Relaxed surfaces of Mn2Fe7Si3 (P3m1)

Miller indices refer to the conventional cell with roughly a = 4.0 Å, c = 9.8 Å. A slab's termination, or an adsorbate's site, needn't be the most stable one. Unless it was free, the lattice is the bulk crystal's, which may come from another functional.

A (10-14) slab (42 Fe, 12 Mn and 18 Si atoms, net moment 89.4 μB), relaxed in r2SCAN with the first 24 atoms held:
72
Lattice="3.9964 0 0 0 16.9396 0 0 0 24.4928" pbc="T T F"
Fe 0 1.297 11.129
Fe 1.998 5.541 11.142
Si 0 9.783 11.152
Fe 1.998 14.048 11.194
Si 0 15.473 11.213
Mn 1.998 2.795 11.251
Mn 0 7.042 11.268
Fe 1.998 8.464 11.284
Fe 1.998 11.281 11.274
Fe 0 12.68 11.256
Fe 1.998 16.936 11.286
Si 0 4.29 11.369
Fe 0 2.713 13.137
Si 1.998 6.955 13.146
Fe 1.998 15.408 13.123
Fe 0 11.219 13.189
Si 1.998 12.644 13.207
Mn 0 16.906 13.246
Mn 1.998 4.213 13.263
Fe 0 5.636 13.278
Fe 0 8.452 13.269
Fe 1.998 9.851 13.25
Fe 0 14.107 13.28
Si 1.998 1.461 13.364
Fe 1.998 2.813 7.134
Fe 0 6.948 7.116
Mn 1.998 8.426 7.128
Fe 1.998 11.22 7.115
Si 0 4.199 7.205
Fe 1.998 14.173 7.169
Fe 1.998 16.919 7.183
Fe 0 1.402 7.293
Fe 1.998 5.579 7.278
Si 0 9.942 7.346
Mn 0 12.656 7.292
Si 0 15.507 7.271
Fe 1.998 4.114 9.147
Fe 0 8.343 9.125
Si 1.998 1.359 9.203
Mn 1.998 9.856 9.237
Si 1.998 12.636 9.194
Fe 1.998 15.502 9.242
Fe 0 16.915 9.213
Fe 0 2.814 9.274
Mn 0 5.624 9.251
Fe 0 11.275 9.313
Fe 0 14.103 9.259
Si 1.998 7.118 9.367
Si 0 4.147 15.114
Fe 1.998 16.852 15.141
Fe 0 7.023 15.242
Fe 1.998 8.404 15.177
Si 0 9.832 15.229
Fe 0 12.582 15.158
Mn 1.998 14.137 15.216
Mn 0 1.417 15.262
Fe 1.998 2.845 15.263
Fe 1.998 5.631 15.284
Fe 1.998 11.269 15.283
Si 0 15.61 15.459
Si 1.998 1.354 17.091
Fe 1.998 9.697 17.121
Fe 1.998 4.226 17.18
Si 1.998 7.063 17.226
Fe 0 13.964 17.179
Fe 0 0.151 17.331
Fe 0 2.841 17.333
Fe 0 5.591 17.262
Fe 0 8.371 17.294
Si 1.998 12.755 17.258
Mn 1.998 15.535 17.34
Mn 0 11.216 17.469

A (11-20) slab (42 Fe, 12 Mn and 18 Si atoms, net moment 90.3 μB), relaxed in r2SCAN:
72
Lattice="6.922 0 0 0 9.7619 0 0 0 24.271" pbc="T T F"
Mn 3.489 9.749 6.944
Fe 1.07 3.289 7.014
Fe 1.211 8.179 7.027
Si 1.134 0.873 7.12
Fe 5.803 1.526 7.115
Fe 3.459 4.914 7.119
Fe 5.755 6.37 7.133
Si 3.498 7.275 7.133
Fe 5.8 8.761 7.071
Mn 3.448 2.452 7.17
Si 5.679 3.912 7.223
Fe 1.192 5.726 7.194
Si 4.603 0.931 9.101
Fe 2.284 1.507 9.148
Mn 6.915 2.463 9.139
Fe 0.006 4.915 9.104
Fe 2.325 6.462 9.14
Fe 4.646 8.167 9.102
Fe 2.332 8.825 9.08
Mn -0.001 9.746 9.132
Fe 4.573 3.27 9.187
Si 2.288 3.951 9.156
Fe 4.608 5.684 9.16
Si 0.028 7.297 9.152
Si 1.14 0.967 11.14
Fe 5.747 1.493 11.124
Fe 1.141 3.31 11.146
Si 5.763 3.95 11.113
Fe 1.156 5.712 11.122
Fe 5.778 6.449 11.145
Si 3.485 7.278 11.137
Fe 1.184 8.189 11.127
Fe 5.783 8.805 11.129
Mn 3.459 9.76 11.131
Mn 3.436 2.449 11.156
Fe 3.457 4.9 11.155
Si 4.601 0.967 13.131
Fe 2.286 1.493 13.147
Mn 6.897 2.449 13.115
Fe 4.602 3.31 13.125
Fe 6.918 4.9 13.116
Fe 4.617 5.712 13.149
Fe 2.317 6.449 13.126
Si 0.024 7.278 13.134
Fe 4.645 8.189 13.144
Fe 2.322 8.805 13.142
Mn 6.92 9.76 13.14
Si 2.302 3.95 13.158
Fe 5.745 1.507 15.123
Mn 3.454 2.463 15.132
Fe 1.112 3.27 15.084
Si 5.749 3.951 15.115
Fe 1.147 5.684 15.111
Fe 5.786 6.462 15.131
Si 3.489 7.297 15.119
Mn 3.46 9.746 15.139
Si 1.142 0.931 15.17
Fe 3.467 4.915 15.167
Fe 1.185 8.167 15.169
Fe 5.793 8.825 15.191
Si 2.218 3.912 17.048
Mn 6.909 2.452 17.101
Fe 4.653 5.726 17.077
Fe 2.294 6.37 17.138
Si 0.037 7.275 17.138
Si 4.595 0.873 17.151
Fe 2.342 1.526 17.156
Fe 6.92 4.914 17.153
Fe 4.672 8.179 17.244
Fe 2.339 8.761 17.2
Fe 4.531 3.289 17.257
Mn 0.028 9.749 17.327

A (0001) slab (14 Fe, 4 Mn and 6 Si atoms, net moment 26.3 μB), relaxed in r2SCAN with the first 12 atoms held:
24
Lattice="3.9964 0 0 -1.9982 3.461 0 0 0 32.8405" pbc="T T F"
Fe 0 0 12.049
Fe 1.998 1.154 12.84
Fe 0 2.307 13.578
Si 0 0 14.414
Fe 1.998 1.154 15.317
Fe 0 2.307 15.939
Mn 0 0 16.902
Si 1.998 1.154 17.86
Fe 0 2.307 18.396
Mn 0 0 19.363
Fe 1.998 1.154 20.195
Si 0 2.307 20.848
Mn 0 0 7.124
Si 1.998 1.154 8.149
Fe 0 2.307 8.544
Mn 0 0 9.573
Fe 1.998 1.154 10.456
Si 0 2.307 11.056
Fe 0 0 21.885
Fe 1.998 1.154 22.586
Fe 0 2.307 23.362
Si 0 0 24.4
Fe 1.998 1.154 24.966
Fe 0 2.307 25.726

A (10-13) slab (35 Fe, 10 Mn and 15 Si atoms, net moment 76 μB), relaxed in r2SCAN with the first 22 atoms held:
60
Lattice="3.9964 0 0 1.9982 14.2513 0 0 0 26.0451" pbc="T T F"
Fe 3.996 7.259 11.032
Mn 1.998 5.849 11.216
Fe 3.996 4.345 11.301
Si 1.998 3.138 11.701
Mn 3.996 1.641 11.793
Fe 1.998 0.141 11.881
Fe 1.998 13.126 12.219
Si 3.996 11.667 12.351
Fe 1.998 10.254 12.532
Fe 3.996 8.908 12.785
Fe 1.998 7.525 12.999
Si 3.996 6.025 13.087
Fe 1.998 4.738 13.402
Mn 3.996 3.327 13.586
Fe 1.998 1.824 13.671
Si 3.996 0.616 14.071
Mn 3.996 13.371 14.164
Fe 1.998 11.871 14.252
Fe 3.996 10.604 14.59
Si 1.998 9.146 14.722
Fe 3.996 7.732 14.903
Fe 1.998 6.386 15.156
Fe 1.998 5.238 7.188
Fe 3.996 3.868 7.528
Si 1.998 2.448 7.622
Fe 3.996 1.079 7.722
Fe 3.996 13.956 8.081
Fe 1.998 12.538 8.159
Si 3.996 11.162 8.436
Fe 1.998 9.837 8.49
Mn 3.996 8.347 8.817
Fe 1.998 6.925 8.949
Si 3.996 5.691 9.23
Mn 1.998 4.175 9.428
Fe 3.996 2.65 9.535
Fe 1.998 1.375 9.844
Si 1.998 14.18 9.969
Fe 3.996 12.812 10.173
Fe 1.998 11.415 10.389
Fe 3.996 10.036 10.602
Si 1.998 8.579 10.716
Si 1.998 3.507 15.429
Fe 3.996 5 15.395
Fe 3.996 2.244 15.756
Mn 1.998 0.834 15.954
Fe 1.998 13.579 16.046
Mn 1.998 10.891 16.5
Si 3.996 12.396 16.527
Fe 3.996 9.339 16.647
Fe 1.998 8.031 17.048
Si 3.996 6.671 17.101
Fe 1.998 5.245 17.348
Fe 3.996 3.87 17.475
Si 3.996 1.025 17.776
Fe 1.998 2.528 17.809
Fe 3.996 14.12 18.179
Mn 1.998 12.587 18.401
Fe 3.996 11.024 18.461
Si 1.998 9.869 18.744
Mn 3.996 8.347 18.993

A (10-14) slab (28 Fe, 8 Mn and 12 Si atoms, net moment 47.1 μB), relaxed in RPBE with the first 24 atoms held:
48
Lattice="3.9947 0 0 0 16.9416 0 0 0 20.3437" pbc="T T F"
Mn 1.997 8.46 5.842
Mn 0 12.693 5.829
Fe 0 1.389 5.912
Fe 1.997 2.834 5.904
Si 0 4.214 5.904
Fe 1.997 5.592 5.928
Fe 0 6.961 5.931
Si 0 9.934 5.934
Fe 1.997 14.18 5.941
Si 0 15.478 5.911
Fe 1.997 16.886 5.885
Fe 1.997 11.267 5.982
Si 1.997 1.373 7.892
Fe 0 2.823 7.946
Fe 1.997 4.192 7.886
Mn 0 5.631 7.924
Fe 0 8.432 7.892
Mn 1.997 9.861 7.916
Fe 0 11.269 7.911
Si 1.997 12.669 7.894
Fe 0 14.096 7.916
Fe 1.997 15.512 7.921
Fe 0 16.923 7.921
Si 1.997 7.07 7.962
Fe 0 1.328 9.84
Fe 1.997 5.603 9.887
Mn 0 7.039 9.93
Fe 1.997 8.464 9.926
Si 0 9.846 9.869
Fe 1.997 11.267 9.937
Fe 0 12.681 9.904
Fe 1.997 14.11 9.938
Si 0 15.478 9.893
Mn 1.997 2.831 9.966
Si 0 4.308 9.954
Fe 1.997 16.931 10.016
Fe 0 2.8 11.793
Fe 0 5.722 11.899
Si 1.997 7.01 11.869
Fe 1.997 9.864 11.937
Fe 0 11.285 11.912
Si 1.997 12.67 11.93
Fe 0 14.03 11.932
Fe 1.997 15.42 11.931
Mn 0 0.04 12.015
Si 1.997 1.502 12.048
Mn 1.997 4.251 12.042
Fe 0 8.442 11.956

A (10-14) slab (28 Fe, 8 Mn and 12 Si atoms, net moment 46.9 μB), relaxed in RPBE with the first 24 atoms held:
48
Lattice="3.9947 0 0 0 16.9416 0 0 0 20.3437" pbc="T T F"
Mn 0 0.027 5.837
Si 1.997 1.487 5.84
Mn 1.997 4.239 5.827
Fe 0 8.427 5.894
Fe 1.997 9.857 5.928
Fe 0 11.285 5.926
Si 1.997 12.669 5.931
Fe 0 14.042 5.908
Fe 0 2.803 6.017
Fe 0 5.708 5.964
Si 1.997 7 5.981
Fe 1.997 15.433 5.958
Mn 1.997 2.805 7.924
Si 0 4.244 7.886
Mn 0 7.035 7.932
Fe 1.997 8.443 7.937
Fe 1.997 11.27 7.932
Fe 0 12.686 7.926
Fe 1.997 14.098 7.927
Fe 1.997 16.939 7.902
Fe 0 1.367 7.962
Fe 1.997 5.607 7.956
Si 0 9.843 7.954
Si 0 15.489 7.955
Fe 0 2.802 9.907
Mn 0 5.632 9.925
Si 1.997 7.027 9.866
Mn 1.997 9.834 9.945
Fe 0 11.286 9.948
Si 1.997 12.708 9.926
Fe 0 14.085 9.944
Fe 1.997 15.512 9.919
Fe 0 16.934 9.949
Si 1.997 1.368 9.971
Fe 1.997 4.199 9.951
Fe 0 8.429 9.986
Fe 1.997 11.283 11.844
Fe 1.997 2.835 11.94
Si 0 4.207 11.943
Fe 1.997 5.58 11.921
Fe 0 6.947 11.927
Si 0 9.945 11.92
Fe 1.997 14.177 11.907
Si 0 15.472 11.945
Fe 0 1.389 11.957
Mn 1.997 8.45 12.001
Mn 0 12.696 12.019
Fe 1.997 16.876 11.969

A (10-14) slab with N added as an adsorbate (56 Fe, 16 Mn, 1 N and 24 Si atoms, net moment 92.7 μB), relaxed in RPBE with the first 48 atoms held:
97
Lattice="7.9894 0 0 0 16.9416 0 0 0 20.3437" pbc="T T F"
Mn 1.997 8.46 5.842
Mn 5.992 8.46 5.842
Mn 0 12.693 5.829
Mn 3.995 12.693 5.829
Fe 0 1.389 5.912
Fe 3.995 1.389 5.912
Fe 1.997 2.834 5.904
Fe 5.992 2.834 5.904
Si 0 4.214 5.904
Si 3.995 4.214 5.904
Fe 1.997 5.592 5.928
Fe 5.992 5.592 5.928
Fe 0 6.961 5.931
Fe 3.995 6.961 5.931
Si 0 9.934 5.934
Si 3.995 9.934 5.934
Fe 1.997 14.18 5.941
Fe 5.992 14.18 5.941
Si 0 15.478 5.911
Si 3.995 15.478 5.911
Fe 1.997 16.886 5.885
Fe 5.992 16.886 5.885
Fe 1.997 11.267 5.982
Fe 5.992 11.267 5.982
Si 1.997 1.373 7.892
Si 5.992 1.373 7.892
Fe 0 2.823 7.946
Fe 3.995 2.823 7.946
Fe 1.997 4.192 7.886
Fe 5.992 4.192 7.886
Mn 0 5.631 7.924
Mn 3.995 5.631 7.924
Fe 0 8.432 7.892
Fe 3.995 8.432 7.892
Mn 1.997 9.861 7.916
Mn 5.992 9.861 7.916
Fe 0 11.269 7.911
Fe 3.995 11.269 7.911
Si 1.997 12.669 7.894
Si 5.992 12.669 7.894
Fe 0 14.096 7.916
Fe 3.995 14.096 7.916
Fe 1.997 15.512 7.921
Fe 5.992 15.512 7.921
Fe 0 16.923 7.921
Fe 3.995 16.923 7.921
Si 1.997 7.07 7.962
Si 5.992 7.07 7.962
Fe 0 1.312 9.846
Fe 3.995 1.336 9.861
Si 0 4.294 9.918
Fe 1.974 5.593 9.926
Fe 6.015 5.593 9.926
Mn 3.995 7.027 9.941
Mn 0 7.081 9.905
Fe 2.007 8.472 9.913
Fe 5.982 8.472 9.913
Si 0 9.856 9.856
Si 3.995 9.855 9.873
Fe 1.999 11.271 9.936
Fe 5.99 11.271 9.936
Fe 0 12.677 9.904
Fe 3.995 12.681 9.9
Fe 1.998 14.101 9.935
Fe 5.991 14.101 9.935
Si 0 15.465 9.884
Si 3.995 15.466 9.884
Mn 1.994 2.844 10
Mn 5.995 2.844 10
Si 3.995 4.313 9.959
Fe 2.005 16.921 10
Fe 5.984 16.921 10
Fe 3.995 2.848 11.817
Fe 0 2.625 11.862
Fe 3.995 5.67 11.907
Fe 0 5.897 11.933
Si 2.032 7.048 11.864
Si 5.957 7.048 11.864
Fe 0 8.49 11.93
Fe 2.017 9.875 11.932
Fe 5.973 9.875 11.932
Fe 0 11.27 11.912
Fe 3.995 11.305 11.918
Si 1.992 12.666 11.935
Si 5.998 12.666 11.935
Fe 0 14.017 11.93
Fe 3.995 14.02 11.931
Fe 1.998 15.408 11.925
Fe 5.991 15.408 11.925
Si 2.032 1.433 12.018
Si 5.958 1.433 12.018
Fe 3.995 8.444 11.956
Mn 0 16.905 12.004
Mn 3.995 16.919 12.01
Mn 1.888 4.283 12.15
Mn 6.102 4.283 12.15
N 0 4.261 12.726

A (10-14) slab (56 Fe, 16 Mn and 24 Si atoms, net moment 94.2 μB), relaxed in RPBE with the first 48 atoms held:
96
Lattice="7.9894 0 0 0 16.9416 0 0 0 20.3437" pbc="T T F"
Mn 1.997 8.46 5.842
Mn 5.992 8.46 5.842
Mn 0 12.693 5.829
Mn 3.995 12.693 5.829
Fe 0 1.389 5.912
Fe 3.995 1.389 5.912
Fe 1.997 2.834 5.904
Fe 5.992 2.834 5.904
Si 0 4.214 5.904
Si 3.995 4.214 5.904
Fe 1.997 5.592 5.928
Fe 5.992 5.592 5.928
Fe 0 6.961 5.931
Fe 3.995 6.961 5.931
Si 0 9.934 5.934
Si 3.995 9.934 5.934
Fe 1.997 14.18 5.941
Fe 5.992 14.18 5.941
Si 0 15.478 5.911
Si 3.995 15.478 5.911
Fe 1.997 16.886 5.885
Fe 5.992 16.886 5.885
Fe 1.997 11.267 5.982
Fe 5.992 11.267 5.982
Si 1.997 1.373 7.892
Si 5.992 1.373 7.892
Fe 0 2.823 7.946
Fe 3.995 2.823 7.946
Fe 1.997 4.192 7.886
Fe 5.992 4.192 7.886
Mn 0 5.631 7.924
Mn 3.995 5.631 7.924
Fe 0 8.432 7.892
Fe 3.995 8.432 7.892
Mn 1.997 9.861 7.916
Mn 5.992 9.861 7.916
Fe 0 11.269 7.911
Fe 3.995 11.269 7.911
Si 1.997 12.669 7.894
Si 5.992 12.669 7.894
Fe 0 14.096 7.916
Fe 3.995 14.096 7.916
Fe 1.997 15.512 7.921
Fe 5.992 15.512 7.921
Fe 0 16.923 7.921
Fe 3.995 16.923 7.921
Si 1.997 7.07 7.962
Si 5.992 7.07 7.962
Fe 0 1.328 9.838
Fe 3.995 1.326 9.838
Fe 1.996 5.605 9.887
Fe 5.993 5.605 9.887
Mn 0 7.039 9.93
Mn 3.995 7.038 9.93
Fe 1.998 8.464 9.924
Fe 5.992 8.464 9.924
Si 0 9.846 9.869
Si 3.995 9.846 9.869
Fe 1.997 11.268 9.939
Fe 5.992 11.268 9.939
Fe 0 12.682 9.903
Fe 3.995 12.682 9.903
Fe 1.997 14.11 9.938
Fe 5.992 14.11 9.938
Si 0 15.477 9.893
Si 3.995 15.477 9.894
Mn 1.997 2.83 9.967
Mn 5.992 2.83 9.967
Si 0 4.307 9.956
Si 3.995 4.309 9.957
Fe 1.997 16.93 10.017
Fe 5.992 16.93 10.017
Fe 0 2.793 11.796
Fe 3.995 2.793 11.794
Fe 0 5.724 11.901
Fe 3.995 5.728 11.9
Si 1.998 7.013 11.869
Si 5.992 7.013 11.869
Fe 1.997 9.864 11.939
Fe 5.993 9.864 11.939
Fe 0 11.288 11.911
Fe 3.995 11.285 11.911
Si 1.997 12.669 11.932
Si 5.992 12.669 11.932
Fe 0 14.031 11.931
Fe 3.995 14.029 11.932
Fe 1.999 15.421 11.934
Fe 5.991 15.421 11.934
Mn 0 0.041 12.008
Mn 3.995 0.043 12.012
Mn 1.999 4.252 12.044
Mn 5.991 4.252 12.044
Fe 0 8.443 11.954
Fe 3.995 8.444 11.952
Si 1.996 1.501 12.05
Si 5.994 1.501 12.05
